Relaxed surfaces of FeMnTi2 (Fm-3m)

Miller indices refer to the conventional cell with roughly a = 5.9 Å. A slab's termination, or an adsorbate's site, needn't be the most stable one. Unless it was free, the lattice is the bulk crystal's, which may come from another functional.

A (110) slab (5 Fe, 5 Mn and 10 Ti atoms, net moment 11.7 μB), relaxed in r2SCAN:
20
Lattice="4.3025 0 0 0 6.0847 0 0 0 23.3051" pbc="T T F"
Ti 2.151 1.5 7.296
Ti 2.151 4.585 7.296
Mn 0 3.042 7.393
Fe 0 0 7.576
Mn 2.151 0 9.455
Ti 0 1.532 9.543
Fe 2.151 3.042 9.455
Ti 0 4.552 9.543
Fe 0 0 11.653
Ti 2.151 1.545 11.653
Mn 0 3.042 11.653
Ti 2.151 4.54 11.653
Mn 2.151 0 13.85
Ti 0 1.532 13.762
Fe 2.151 3.042 13.85
Ti 0 4.552 13.762
Fe 0 0 15.729
Mn 0 3.042 15.912
Ti 2.151 1.5 16.009
Ti 2.151 4.585 16.009

A (100) slab (4 Fe, 4 Mn and 8 Ti atoms, net moment 9.6 μB), relaxed in r2SCAN with the first 8 atoms held:
16
Lattice="4.3025 0 0 0 4.3025 0 0 0 25.3482" pbc="T T F"
Ti 2.151 0 10.392
Ti 0 2.151 10.392
Fe 0 0 11.914
Mn 2.151 2.151 11.914
Ti 2.151 0 13.435
Ti 0 2.151 13.435
Mn 0 0 14.956
Fe 2.151 2.151 14.956
Ti 2.151 0 7.537
Ti 0 2.151 7.537
Mn 0 0 8.83
Fe 2.151 2.151 8.87
Ti 2.151 0 16.505
Ti 0 2.151 16.505
Fe 0 0 17.872
Mn 2.151 2.151 18.225

A (311) slab (12 Fe, 12 Mn and 24 Ti atoms, net moment 27.2 μB), relaxed in r2SCAN:
48
Lattice="4.3025 0 0 0 14.2699 0 0 0 25.7077" pbc="T T F"
Mn 0 3.189 7.14
Ti 2.151 5.744 7.861
Ti 0 13.328 7.932
Fe 2.151 3.446 8.531
Fe 0 10.558 8.485
Ti 2.151 0.887 8.692
Ti 0 7.809 8.763
Mn 0 5.163 9.125
Mn 2.151 12.359 9.102
Ti 2.151 9.689 9.603
Ti 0 2.55 9.702
Fe 2.151 7.072 10.052
Fe 0 14.258 10.126
Ti 2.151 4.545 10.637
Ti 0 11.669 10.562
Mn 2.151 1.911 11.01
Mn 0 9.069 10.961
Ti 0 6.507 11.472
Ti 2.151 13.64 11.473
Fe 0 3.913 11.987
Fe 2.151 11.021 11.95
Ti 0 1.314 12.407
Ti 2.151 8.438 12.399
Mn 0 12.959 12.835
Mn 2.151 5.851 12.873
Ti 2.151 3.226 13.3
Ti 0 10.372 13.308
Fe 2.151 0.628 13.721
Fe 0 7.789 13.757
Ti 0 5.17 14.234
Ti 2.151 12.303 14.236
Mn 0 2.629 14.698
Mn 2.151 9.741 14.746
Ti 2.151 7.141 15.146
Ti 0 14.266 15.071
Fe 2.151 4.552 15.582
Fe 0 11.738 15.656
Ti 2.151 1.99 16.006
Ti 0 9.121 16.104
Mn 0 6.452 16.606
Mn 2.151 13.648 16.582
Ti 2.151 11.001 16.945
Ti 0 3.653 17.016
Fe 0 1.094 17.177
Fe 2.151 8.252 17.223
Ti 2.151 5.483 17.775
Ti 0 13.066 17.847
Mn 2.151 1.351 18.568

A (111) slab (6 Fe, 6 Mn and 12 Ti atoms, net moment 13.3 μB), relaxed in r2SCAN:
24
Lattice="4.3025 0 0 0 7.4522 0 0 0 25.239" pbc="T T F"
Mn 0 2.548 7.489
Ti 2.151 1.05 8.378
Ti 0 5.149 8.379
Fe 2.151 3.64 9.107
Fe 0 0.064 9.34
Ti 0 2.505 10.049
Ti 2.151 6.18 10.037
Mn 0 4.974 10.801
Mn 2.151 1.236 10.864
Ti 2.151 3.734 11.74
Ti 0 7.444 11.811
Fe 0 2.484 12.62
Fe 2.151 6.21 12.62
Ti 0 4.976 13.428
Ti 2.151 1.234 13.499
Mn 2.151 3.733 14.375
Mn 0 7.446 14.438
Ti 0 2.463 15.19
Ti 2.151 6.24 15.202
Fe 0 4.904 15.899
Fe 2.151 1.328 16.132
Ti 2.151 3.918 16.861
Ti 0 7.271 16.86
Mn 0 2.42 17.75

A (331) slab (16 Fe, 16 Mn and 32 Ti atoms, net moment 36.9 μB), relaxed in r2SCAN:
64
Lattice="8.6051 0 0 2.1513 9.3772 0 0 0 25.8674" pbc="T T F"
Mn 4.305 2.853 7.419
Ti 1.978 1.532 7.914
Ti 6.634 1.539 7.913
Fe 4.309 0.183 8.228
Fe 2.147 9.282 8.319
Ti 4.319 7.975 8.377
Ti 8.59 7.956 8.374
Mn 2.129 6.399 8.743
Mn 6.48 6.376 8.748
Ti 8.609 4.741 9.028
Ti 4.301 4.914 9.168
Fe 2.194 3.469 9.566
Fe 6.414 3.464 9.571
Ti 4.304 1.991 9.884
Ti 8.606 1.974 9.895
Mn 2.155 0.501 10.131
Mn 6.451 0.495 10.135
Ti 2.15 8.39 10.531
Ti 6.456 8.413 10.493
Fe 4.311 6.907 10.807
Fe 8.597 6.894 10.78
Ti 2.139 5.42 11.212
Ti 6.467 5.425 11.208
Mn 8.603 3.981 11.504
Mn 4.306 3.98 11.555
Ti 2.145 2.465 11.923
Ti 6.46 2.458 11.935
Fe 4.302 0.967 12.259
Fe 8.606 0.967 12.265
Ti 4.307 8.865 12.586
Ti 8.6 8.869 12.6
Mn 2.149 7.401 12.945
Mn 6.456 7.405 12.923
Ti 4.298 5.941 13.282
Ti 8.61 5.937 13.267
Fe 2.152 4.462 13.608
Fe 6.452 4.462 13.602
Ti 4.309 2.964 13.944
Ti 8.599 2.971 13.933
Mn 2.148 1.449 14.312
Mn 6.456 1.448 14.363
Ti 4.315 0.009 14.656
Ti 8.591 0.004 14.66
Fe 4.294 7.899 15.061
Fe 8.613 7.912 15.088
Ti 6.455 6.416 15.336
Ti 2.149 6.393 15.375
Mn 4.298 4.927 15.736
Mn 8.608 4.934 15.732
Ti 2.15 3.438 15.984
Ti 6.452 3.455 15.972
Fe 4.26 1.96 16.301
Fe 8.645 1.965 16.296
Ti 2.152 0.515 16.699
Ti 6.45 0.688 16.839
Mn 2.125 8.43 17.119
Mn 6.476 8.407 17.125
Fe 6.458 5.524 17.548
Ti 4.286 6.831 17.491
Ti 8.62 6.85 17.493
Fe 2.145 5.246 17.64
Ti 4.476 3.897 17.954
Ti 8.425 3.89 17.954
Mn 2.149 2.576 18.448

A (210) slab (16 Fe, 16 Mn and 32 Ti atoms, net moment 37.4 μB), relaxed in r2SCAN:
64
Lattice="6.0847 0 0 0 13.6058 0 0 0 25.5847" pbc="T T F"
Ti 1.497 2.163 7.586
Ti 4.588 2.163 7.586
Mn 0 7.211 7.9
Mn 3.042 0.048 8.06
Fe 0 0.066 8.263
Fe 3.042 6.909 8.259
Ti 1.493 11.573 8.645
Ti 4.592 11.573 8.645
Ti 1.493 4.856 8.687
Ti 4.592 4.856 8.687
Mn 3.042 9.51 9.292
Mn 0 2.783 9.392
Fe 3.042 2.754 9.422
Fe 0 9.589 9.502
Ti 1.516 0.713 10.123
Ti 4.569 0.713 10.123
Ti 1.51 7.483 10.111
Ti 4.575 7.483 10.111
Mn 3.042 5.446 10.728
Mn 0 12.224 10.694
Fe 3.042 12.228 10.697
Fe 0 5.443 10.767
Ti 1.512 3.416 11.432
Ti 4.572 3.416 11.432
Ti 1.527 10.206 11.436
Ti 4.558 10.206 11.436
Fe 0 1.363 12.143
Mn 3.042 1.387 12.116
Mn 0 8.165 12.148
Fe 3.042 8.153 12.137
Ti 1.507 6.114 12.804
Ti 4.578 6.114 12.804
Ti 1.536 12.934 12.78
Ti 4.549 12.934 12.78
Fe 3.042 4.08 13.442
Fe 0 10.896 13.448
Mn 3.042 10.883 13.436
Mn 0 4.055 13.469
Ti 1.516 8.842 14.148
Ti 4.569 8.842 14.148
Ti 1.53 2.027 14.153
Ti 4.555 2.027 14.153
Fe 3.042 -0.001 14.818
Fe 0 6.82 14.888
Mn 3.042 6.824 14.891
Mn 0 13.603 14.857
Ti 1.527 4.73 15.461
Ti 4.558 4.73 15.461
Ti 1.532 11.565 15.474
Ti 4.552 11.565 15.474
Fe 3.042 9.459 16.083
Fe 0 2.689 16.163
Mn 3.042 2.66 16.193
Mn 0 9.538 16.292
Ti 1.55 0.587 16.898
Ti 4.535 0.587 16.898
Ti 1.55 7.475 16.94
Ti 4.535 7.475 16.94
Fe 3.042 5.376 17.321
Fe 0 12.139 17.326
Mn 0 5.394 17.525
Mn 3.042 11.837 17.685
Ti 1.546 3.28 17.999
Ti 4.539 3.28 17.999

A (221) slab (11 Fe, 11 Mn and 22 Ti atoms, net moment 25.1 μB), relaxed in r2SCAN:
44
Lattice="4.3025 0 0 0 12.9076 0 0 0 25.8553" pbc="T T F"
Ti 2.151 1.615 7.641
Mn 2.151 6.453 7.951
Fe 0 0.059 8.111
Ti 2.151 11.627 8.36
Ti 0 4.76 8.47
Mn 0 10.012 8.816
Fe 2.151 3.569 9.141
Ti 0 2.136 9.513
Ti 2.151 8.602 9.517
Fe 0 7.128 9.768
Mn 2.151 0.733 9.919
Ti 2.151 5.723 10.449
Ti 0 12.197 10.434
Mn 0 4.311 10.93
Fe 2.151 10.777 10.869
Ti 0 9.298 11.426
Ti 2.151 2.849 11.527
Mn 2.151 7.897 11.871
Fe 0 1.416 11.962
Ti 0 6.469 12.397
Ti 2.151 12.903 12.466
Fe 2.151 5.02 12.928
Mn 0 11.473 12.928
Ti 2.151 10.044 13.39
Ti 0 3.57 13.459
Fe 0 8.623 13.893
Mn 2.151 2.142 13.984
Ti 2.151 7.19 14.328
Ti 0 0.741 14.429
Mn 0 5.728 14.925
Fe 2.151 12.17 14.986
Ti 2.151 4.316 15.406
Ti 0 10.75 15.421
Mn 2.151 9.307 15.936
Fe 0 2.911 16.087
Ti 2.151 1.437 16.338
Ti 0 7.904 16.342
Fe 2.151 6.471 16.715
Mn 0 0.027 17.039
Ti 0 5.28 17.385
Ti 2.151 11.32 17.495
Fe 0 9.98 17.745
Mn 2.151 3.586 17.905
Ti 2.151 8.425 18.214

A (211) slab (9 Fe, 9 Mn and 18 Ti atoms, net moment 20.9 μB), relaxed in r2SCAN:
36
Lattice="4.3025 0 0 0 10.539 0 0 0 24.6363" pbc="T T F"
Ti 0 2.696 7.39
Mn 0 5.423 7.359
Ti 0 8.075 7.444
Fe 0 0.12 7.684
Mn 2.151 1.779 8.611
Ti 2.151 4.441 8.595
Ti 2.151 9.68 8.622
Fe 2.151 7.051 8.652
Fe 0 3.528 9.76
Mn 0 8.781 9.793
Ti 0 0.89 9.895
Ti 0 6.177 9.863
Fe 2.151 0 11.11
Ti 2.151 2.665 11.102
Mn 2.151 5.27 11.063
Ti 2.151 7.91 11.104
Mn 0 1.757 12.318
Ti 0 4.405 12.309
Fe 0 7.026 12.318
Ti 0 9.647 12.328
Ti 2.151 0.848 13.534
Fe 2.151 3.513 13.526
Ti 2.151 6.142 13.532
Mn 2.151 8.782 13.573
Ti 0 2.623 14.741
Mn 0 5.271 14.843
Ti 0 7.876 14.773
Fe 0 10.524 14.877
Mn 2.151 1.734 16.026
Ti 2.151 4.373 16.015
Fe 2.151 7.001 15.984
Ti 2.151 9.611 16.042
Fe 0 3.393 16.952
Ti 0 0.817 17.247
Ti 0 5.978 17.192
Mn 0 8.629 17.277

A (100) slab (16 Fe, 16 Mn and 32 Ti atoms, net moment 36.6 μB), relaxed in r2SCAN:
64
Lattice="4.3025 0 0 0 17.2102 0 0 0 26.8694" pbc="T T F"
Mn 2.151 10.965 7.148
Mn 2.151 15.032 7.214
Fe 0 17.07 7.524
Fe 0 12.876 7.606
Ti 2.151 0.06 8.858
Ti 0 2.209 8.94
Ti 0 10.617 8.853
Ti 2.151 12.898 8.931
Ti 0 15.086 8.905
Ti 2.151 8.674 8.954
Ti 2.151 4.324 9.064
Ti 0 6.489 9.082
Mn 0 0.065 10.369
Fe 2.151 2.214 10.41
Mn 0 4.344 10.362
Fe 2.151 6.439 10.397
Mn 0 8.528 10.395
Fe 2.151 10.701 10.437
Mn 0 12.853 10.401
Fe 2.151 15.073 10.446
Ti 2.151 0.045 11.909
Ti 0 2.238 11.902
Ti 2.151 4.364 11.937
Ti 2.151 8.497 11.917
Ti 0 10.652 11.891
Ti 2.151 12.877 11.928
Ti 0 15.063 11.918
Ti 0 6.425 11.96
Fe 0 0.048 13.435
Mn 2.151 2.183 13.435
Fe 0 4.295 13.435
Mn 2.151 6.434 13.435
Fe 0 8.576 13.435
Mn 2.151 10.688 13.435
Fe 0 12.857 13.435
Mn 2.151 15.082 13.435
Ti 2.151 4.364 14.932
Ti 0 6.425 14.91
Ti 2.151 12.877 14.941
Ti 2.151 0.045 14.96
Ti 0 2.238 14.967
Ti 2.151 8.497 14.952
Ti 0 10.652 14.979
Ti 0 15.063 14.952
Fe 2.151 10.701 16.433
Fe 2.151 15.073 16.423
Mn 0 0.065 16.5
Fe 2.151 2.214 16.459
Mn 0 4.344 16.507
Fe 2.151 6.439 16.473
Mn 0 8.528 16.474
Mn 0 12.853 16.468
Ti 2.151 4.324 17.806
Ti 0 6.489 17.787
Ti 0 2.209 17.929
Ti 2.151 8.674 17.915
Ti 2.151 12.898 17.939
Ti 2.151 0.06 18.012
Ti 0 10.617 18.016
Ti 0 15.086 17.965
Fe 0 12.876 19.264
Fe 0 17.07 19.346
Mn 2.151 10.965 19.721
Mn 2.151 15.032 19.656
